Relaxed structures from a DFT study of Pt on Se's site in free-standing monolayer 2H-WSe2

They can include metastable forms and reference structures, such as a clean host or a free molecule. Learned potentials proposed many of the starting structures, and made any amorphous part.

A slab (PtSe71W36, charge -2, net moment 2 μB), relaxed in r2SCAN+rVV10:
108
Lattice="19.7951 0 0 -9.8975 17.143 0 0 0 19" pbc="T T F"
Se 3.322 1.899 7.813
Se 16.475 1.899 7.813
Se -1.656 4.783 7.813
Se 1.657 4.783 7.812
Se -8.231 16.172 7.812
Se 8.232 16.171 7.812
Se 0.001 1.902 7.874
Se 6.606 1.902 7.854
Se 9.898 1.902 7.861
Se 13.19 1.902 7.854
Se 4.95 4.761 7.859
Se 8.249 4.761 7.862
Se 11.547 4.761 7.862
Se 14.846 4.761 7.859
Se -3.3 7.626 7.854
Se 0.001 7.624 7.854
Se 3.301 7.626 7.854
Se 6.599 7.619 7.862
Se 9.898 7.618 7.866
Se 13.197 7.619 7.862
Se -4.947 10.476 7.861
Se -1.649 10.48 7.855
Se 1.649 10.48 7.855
Se 4.948 10.476 7.86
Se 8.248 10.475 7.862
Se 11.548 10.475 7.862
Se -6.592 13.327 7.854
Se -3.294 13.331 7.855
Se 0 13.332 7.859
Se 3.295 13.331 7.855
Se 6.593 13.326 7.854
Se 9.898 13.332 7.859
Se -4.944 16.187 7.854
Se -1.645 16.187 7.855
Se 1.646 16.187 7.855
Se 4.944 16.187 7.854
W 3.293 0.003 9.504
W 16.503 0.002 9.503
W 4.947 2.839 9.509
W 14.849 2.839 9.509
W 1.72 2.899 9.474
W 8.251 2.855 9.523
W 11.546 2.855 9.523
W 18.077 2.898 9.475
W -3.282 5.72 9.509
W 0.001 5.706 9.504
W 3.283 5.72 9.509
W 6.598 5.713 9.521
W 9.898 5.711 9.527
W 13.198 5.713 9.521
W -4.948 8.573 9.523
W -1.648 8.579 9.516
W 1.65 8.579 9.516
W 4.949 8.573 9.523
W 8.247 8.572 9.527
W 11.55 8.572 9.527
W -6.596 11.426 9.524
W -3.295 11.43 9.522
W 0 11.427 9.521
W 3.296 11.43 9.522
W 6.596 11.426 9.523
W 9.898 11.428 9.521
W -8.233 14.296 9.509
W -4.941 14.281 9.516
W -1.649 14.285 9.521
W 1.65 14.285 9.521
W 4.942 14.281 9.516
W 8.234 14.296 9.509
W -3.292 17.138 9.516
W 0 17.138 9.522
W 3.293 17.138 9.516
W 9.897 17.056 9.473
Pt 0.001 1.901 11.117
Se 3.278 1.899 11.176
Se 6.594 1.9 11.18
Se 9.898 1.9 11.186
Se 13.203 1.9 11.18
Se 16.519 1.898 11.176
Se -1.633 4.746 11.177
Se 1.634 4.746 11.177
Se 4.935 4.753 11.166
Se 8.244 4.759 11.187
Se 11.552 4.759 11.187
Se 14.861 4.753 11.166
Se -3.292 7.616 11.18
Se 0.001 7.611 11.169
Se 3.293 7.616 11.18
Se 6.595 7.615 11.187
Se 9.898 7.618 11.188
Se 13.201 7.615 11.187
Se -4.945 10.477 11.186
Se -1.648 10.475 11.185
Se 1.649 10.475 11.185
Se 4.946 10.477 11.186
Se 8.249 10.48 11.187
Se 11.547 10.48 11.187
Se -6.597 13.339 11.181
Se -3.298 13.334 11.185
Se 0.001 13.332 11.183
Se 3.299 13.334 11.185
Se 6.597 13.339 11.18
Se 9.898 13.349 11.166
Se -8.253 16.211 11.177
Se -4.954 16.193 11.169
Se -1.65 16.189 11.185
Se 1.651 16.189 11.185
Se 4.955 16.193 11.168
Se 8.253 16.21 11.178

A slab (PtSe71W36, charge -2), relaxed in HSE06:
108
Lattice="19.7233 0 0 -9.8616 17.0809 0 0 0 19" pbc="T T F"
Se 3.271 1.886 7.84
Se 1.626 4.73 7.842
Se -1.669 4.804 7.797
Se -8.169 16.077 7.787
Se -0.047 1.871 7.893
Se 6.564 1.893 7.867
Se 9.856 1.9 7.872
Se 13.147 1.907 7.866
Se 16.426 1.906 7.852
Se 4.91 4.731 7.878
Se 8.204 4.74 7.876
Se 11.496 4.747 7.872
Se 14.785 4.757 7.864
Se -3.293 7.618 7.853
Se -0.001 7.604 7.856
Se 3.279 7.583 7.868
Se 6.564 7.582 7.876
Se 9.853 7.588 7.876
Se 13.144 7.597 7.867
Se -4.924 10.441 7.861
Se -1.635 10.45 7.858
Se 1.65 10.443 7.862
Se 4.932 10.433 7.873
Se 8.216 10.433 7.872
Se 11.508 10.434 7.867
Se -6.551 13.265 7.854
Se -3.27 13.283 7.857
Se 0.012 13.29 7.864
Se 3.296 13.287 7.868
Se 6.585 13.284 7.867
Se 9.87 13.278 7.865
Se -4.915 16.12 7.854
Se -1.634 16.132 7.861
Se 1.65 16.137 7.867
Se 4.937 16.136 7.86
Se 8.225 16.134 7.859
W 9.863 -0.001 9.528
W 13.156 0 9.525
W 16.428 0.008 9.519
W 1.633 2.833 9.504
W 4.908 2.822 9.526
W 8.207 2.841 9.532
W 11.5 2.85 9.53
W 14.793 2.855 9.517
W -1.697 2.98 9.481
W -3.273 5.731 9.511
W -0.032 5.698 9.507
W 3.256 5.683 9.526
W 6.557 5.683 9.535
W 9.851 5.689 9.534
W 13.142 5.703 9.524
W 1.639 8.548 9.522
W 4.922 8.533 9.532
W 8.209 8.536 9.535
W 11.503 8.541 9.53
W -4.931 8.552 9.525
W -1.647 8.557 9.516
W -6.563 11.38 9.525
W -3.278 11.39 9.521
W 0.008 11.391 9.523
W 3.288 11.388 9.528
W 6.576 11.385 9.531
W 9.867 11.381 9.525
W -8.172 14.232 9.511
W -4.914 14.219 9.516
W -1.633 14.236 9.522
W 1.652 14.238 9.526
W 4.936 14.241 9.525
W 8.227 14.239 9.517
W -9.744 16.973 9.479
W -6.581 17.044 9.505
W -3.279 17.07 9.521
Pt -0.065 1.858 11.161
Se 3.236 1.86 11.178
Se 6.556 1.885 11.186
Se 9.858 1.896 11.189
Se 13.158 1.903 11.183
Se 16.47 1.925 11.16
Se 1.589 4.711 11.176
Se 4.899 4.725 11.183
Se 8.204 4.738 11.193
Se 11.505 4.747 11.189
Se -1.642 4.777 11.205
Se 14.804 4.761 11.168
Se -3.284 7.608 11.184
Se -0.006 7.593 11.17
Se 3.268 7.58 11.186
Se 6.562 7.583 11.193
Se 9.857 7.59 11.191
Se 13.15 7.596 11.187
Se -4.921 10.442 11.186
Se -1.637 10.444 11.182
Se 1.645 10.44 11.187
Se 4.929 10.437 11.189
Se 8.221 10.44 11.189
Se 11.51 10.44 11.187
Se -6.555 13.278 11.184
Se -3.276 13.285 11.183
Se 0.009 13.288 11.184
Se 3.297 13.289 11.186
Se 6.587 13.296 11.184
Se 9.883 13.293 11.167
Se -8.178 16.116 11.213
Se -4.927 16.123 11.17
Se -1.639 16.129 11.187
Se 1.651 16.136 11.186
Se 4.941 16.138 11.185
Se 8.262 16.165 11.151

A slab (PtSe71W36), relaxed in rev-vdW-DF2:
108
Lattice="19.8263 0 0 -9.9132 17.1701 0 0 0 19" pbc="T T F"
Se 0.001 1.907 7.786
Se 3.31 1.918 7.775
Se 6.611 1.91 7.811
Se 9.913 1.909 7.817
Se 13.215 1.91 7.809
Se 16.518 1.918 7.774
Se -1.663 4.768 7.773
Se 1.663 4.768 7.775
Se 4.958 4.77 7.812
Se 8.262 4.77 7.817
Se 11.564 4.77 7.816
Se 14.868 4.77 7.811
Se -3.307 7.632 7.809
Se 0 7.627 7.81
Se 3.308 7.632 7.81
Se 6.61 7.632 7.817
Se 9.913 7.631 7.819
Se 13.217 7.632 7.816
Se -4.957 10.493 7.817
Se -1.653 10.492 7.813
Se 1.653 10.492 7.812
Se 4.957 10.492 7.817
Se 8.261 10.492 7.816
Se 11.565 10.492 7.817
Se -6.609 13.352 7.811
Se -3.305 13.354 7.813
Se 0 13.355 7.815
Se 3.305 13.354 7.812
Se 6.61 13.351 7.809
Se 9.914 13.353 7.812
Se -8.267 16.207 7.776
Se -4.96 16.218 7.811
Se -1.653 16.217 7.813
Se 1.652 16.217 7.812
Se 4.96 16.218 7.81
Se 8.268 16.207 7.774
W 1.662 2.867 9.447
W 18.166 2.866 9.446
W 9.913 17.16 9.447
W 3.282 0.014 9.474
W 6.607 0.004 9.492
W 9.913 -0.001 9.496
W 13.219 0.004 9.49
W 16.545 0.013 9.472
W 4.95 2.857 9.486
W 8.258 2.862 9.497
W 11.568 2.862 9.496
W 14.876 2.856 9.485
W -3.297 5.72 9.485
W -0.001 5.697 9.473
W 3.296 5.72 9.486
W 6.609 5.724 9.496
W 9.913 5.722 9.499
W 13.217 5.723 9.495
W -4.955 8.582 9.497
W -1.655 8.581 9.49
W 1.655 8.581 9.49
W 4.955 8.583 9.497
W 8.26 8.586 9.499
W 11.566 8.586 9.499
W -6.61 11.449 9.497
W -3.303 11.447 9.496
W 0 11.444 9.494
W 3.304 11.448 9.495
W 6.61 11.449 9.497
W 9.913 11.447 9.496
W -8.259 14.317 9.486
W -4.961 14.308 9.492
W -1.654 14.31 9.495
W 1.654 14.31 9.494
W 4.961 14.308 9.49
W 8.26 14.317 9.485
Pt 0.001 1.908 11.227
Se 3.267 1.908 11.157
Se 6.598 1.908 11.175
Se 9.914 1.907 11.176
Se 13.228 1.908 11.173
Se 16.56 1.907 11.156
Se -1.634 4.737 11.156
Se 1.632 4.737 11.157
Se 4.949 4.766 11.169
Se 8.259 4.769 11.179
Se 11.568 4.768 11.179
Se 14.877 4.765 11.167
Se -3.3 7.622 11.173
Se 0 7.611 11.159
Se 3.299 7.622 11.173
Se 6.607 7.63 11.179
Se 9.913 7.631 11.18
Se 13.22 7.629 11.179
Se -4.956 10.493 11.176
Se -1.651 10.487 11.175
Se 1.652 10.488 11.174
Se 4.956 10.494 11.176
Se 8.261 10.496 11.179
Se 11.565 10.495 11.179
Se -6.614 13.363 11.174
Se -3.308 13.357 11.176
Se 0 13.354 11.174
Se 3.308 13.358 11.174
Se 6.614 13.363 11.173
Se 9.913 13.363 11.168
Se -8.28 16.25 11.157
Se -4.973 16.226 11.161
Se -1.656 16.218 11.175
Se 1.657 16.218 11.174
Se 4.974 16.226 11.159
Se 8.279 16.249 11.156

A slab (PtSe71W36, charge -1, net moment 1 μB), relaxed in rev-vdW-DF2:
108
Lattice="19.8263 0 0 -9.9132 17.1701 0 0 0 19" pbc="T T F"
Se -0.018 1.897 7.842
Se 3.298 1.909 7.814
Se 6.604 1.906 7.843
Se 9.91 1.909 7.848
Se 13.216 1.912 7.84
Se 16.517 1.918 7.812
Se -1.668 4.8 7.787
Se 1.65 4.762 7.815
Se 4.946 4.763 7.85
Se 8.253 4.767 7.85
Se 11.56 4.77 7.846
Se 14.866 4.774 7.839
Se -3.308 7.645 7.832
Se 0 7.635 7.837
Se 3.3 7.628 7.843
Se 9.908 7.628 7.85
Se 13.214 7.633 7.842
Se -4.955 10.494 7.84
Se -1.649 10.499 7.837
Se 1.655 10.496 7.84
Se 4.956 10.49 7.848
Se 8.259 10.488 7.846
Se 11.566 10.489 7.842
Se -6.599 13.344 7.832
Se 9.915 13.349 7.838
Se -3.297 13.355 7.837
Se 0.005 13.357 7.843
Se 3.308 13.355 7.842
Se 6.612 13.351 7.84
Se -8.243 16.187 7.787
Se -4.953 16.214 7.837
Se -1.648 16.217 7.84
Se 1.655 16.219 7.842
Se 4.965 16.221 7.841
Se 8.266 16.207 7.811
Se 6.603 7.626 7.85
W 13.221 0.002 9.52
W 16.541 0.011 9.508
W 4.942 2.847 9.521
W -1.681 2.934 9.474
W 1.652 2.861 9.497
W 8.254 2.858 9.528
W 11.566 2.862 9.526
W 14.875 2.861 9.512
W -3.294 5.739 9.508
W -0.016 5.713 9.505
W 3.284 5.718 9.521
W 6.599 5.718 9.529
W 9.908 5.72 9.529
W 13.215 5.727 9.521
W -4.957 8.589 9.521
W -1.656 8.592 9.515
W 1.65 8.589 9.52
W 4.95 8.581 9.528
W 8.255 8.582 9.529
W 11.564 8.585 9.525
W -6.606 11.445 9.521
W -3.3 11.449 9.52
W 0.003 11.448 9.521
W 3.303 11.448 9.525
W 6.609 11.447 9.526
W 9.915 11.443 9.521
W -8.242 14.31 9.508
W -4.952 14.302 9.515
W -1.65 14.311 9.521
W 1.658 14.312 9.523
W 4.96 14.311 9.52
W 8.263 14.314 9.512
W -9.865 17.11 9.474
W -6.626 17.162 9.505
W -3.302 17.166 9.52
W 0.001 17.168 9.525
Pt -0.027 1.891 11.213
Se 3.264 1.89 11.195
Se 6.595 1.901 11.204
Se 9.913 1.906 11.205
Se 13.23 1.91 11.201
Se 16.563 1.923 11.181
Se 1.616 4.742 11.195
Se -1.643 4.77 11.205
Se 4.937 4.758 11.2
Se 8.253 4.765 11.209
Se 11.567 4.77 11.206
Se 14.88 4.773 11.188
Se -3.302 7.634 11.199
Se -0.004 7.624 11.189
Se 3.292 7.623 11.204
Se 6.601 7.626 11.209
Se 9.911 7.63 11.207
Se 13.219 7.632 11.204
Se -4.953 10.495 11.201
Se -1.65 10.493 11.2
Se 1.652 10.493 11.205
Se 4.955 10.493 11.205
Se 8.262 10.495 11.206
Se 11.567 10.494 11.203
Se -6.605 13.356 11.199
Se -3.303 13.356 11.2
Se 0.003 13.356 11.2
Se 3.311 13.359 11.204
Se 6.617 13.364 11.2
Se 9.922 13.362 11.188
Se -8.256 16.225 11.204
Se -4.965 16.216 11.188
Se -1.652 16.216 11.204
Se 1.659 16.219 11.204
Se 4.974 16.227 11.191
Se 8.294 16.245 11.18

A slab (PtSe71W36, charge -2, net moment 2 μB), relaxed in rev-vdW-DF2:
108
Lattice="19.8263 0 0 -9.9132 17.1701 0 0 0 19" pbc="T T F"
Se 3.32 1.905 7.8
Se 6.613 1.906 7.838
Se 9.913 1.906 7.841
Se 13.214 1.906 7.838
Se 16.507 1.905 7.8
Se -1.658 4.785 7.799
Se 1.658 4.785 7.799
Se 4.955 4.768 7.842
Se 8.261 4.769 7.845
Se 11.566 4.769 7.845
Se 14.872 4.768 7.842
Se -3.305 7.636 7.838
Se 0 7.633 7.836
Se 3.305 7.636 7.838
Se 6.608 7.631 7.845
Se 9.913 7.631 7.849
Se 13.218 7.631 7.845
Se -4.955 10.493 7.841
Se -1.652 10.496 7.836
Se 1.652 10.496 7.836
Se 4.955 10.493 7.841
Se 8.261 10.493 7.845
Se 11.566 10.493 7.845
Se -6.605 13.351 7.838
Se -3.301 13.352 7.836
Se 0 13.354 7.842
Se 3.301 13.352 7.836
Se 6.605 13.351 7.838
Se 9.913 13.356 7.842
Se -8.25 16.203 7.799
Se -4.955 16.215 7.835
Se -1.649 16.214 7.836
Se 1.649 16.214 7.836
Se 4.955 16.215 7.835
Se 8.249 16.202 7.798
Se 0.001 1.905 7.863
W 3.296 0.004 9.505
W 16.53 0.004 9.505
W 4.95 2.845 9.51
W 14.876 2.845 9.51
W 1.714 2.899 9.482
W 8.265 2.86 9.522
W 11.562 2.86 9.522
W 18.114 2.898 9.482
W -3.287 5.726 9.51
W 0 5.714 9.505
W 3.287 5.726 9.511
W 6.606 5.722 9.52
W 9.913 5.719 9.525
W 13.22 5.722 9.52
W -4.957 8.589 9.522
W -1.649 8.593 9.515
W 1.649 8.593 9.515
W 4.957 8.589 9.522
W 8.257 8.587 9.525
W 11.569 8.587 9.525
W -6.605 11.444 9.522
W -3.301 11.448 9.519
W 0 11.443 9.517
W 3.301 11.448 9.519
W 6.605 11.444 9.522
W 9.913 11.449 9.52
W -8.249 14.322 9.511
W -4.948 14.307 9.515
W -1.655 14.31 9.517
W 1.655 14.31 9.517
W 4.948 14.307 9.515
W 8.249 14.322 9.51
W 9.912 17.094 9.481
W -3.299 17.163 9.515
W 0 17.166 9.519
W 3.299 17.163 9.515
Pt 0.001 1.905 11.162
Se 3.282 1.901 11.197
Se 6.603 1.902 11.195
Se 9.913 1.903 11.201
Se 13.224 1.902 11.195
Se 16.544 1.901 11.196
Se -1.635 4.754 11.197
Se 1.635 4.755 11.198
Se 4.942 4.761 11.184
Se 8.256 4.767 11.201
Se 11.57 4.767 11.201
Se 14.884 4.761 11.184
Se -3.297 7.628 11.195
Se 0 7.623 11.186
Se 3.297 7.629 11.195
Se 6.605 7.628 11.201
Se 9.913 7.631 11.202
Se 13.222 7.628 11.201
Se -4.953 10.495 11.202
Se -1.651 10.493 11.2
Se 1.651 10.493 11.2
Se 4.953 10.495 11.201
Se 8.261 10.498 11.202
Se 11.565 10.498 11.202
Se -6.607 13.362 11.195
Se -3.304 13.355 11.2
Se 0 13.354 11.193
Se 3.304 13.355 11.2
Se 6.607 13.361 11.195
Se 9.913 13.371 11.183
Se -8.265 16.238 11.197
Se -4.963 16.22 11.186
Se -1.653 16.215 11.2
Se 1.653 16.215 11.2
Se 4.963 16.22 11.185
Se 8.265 16.237 11.198
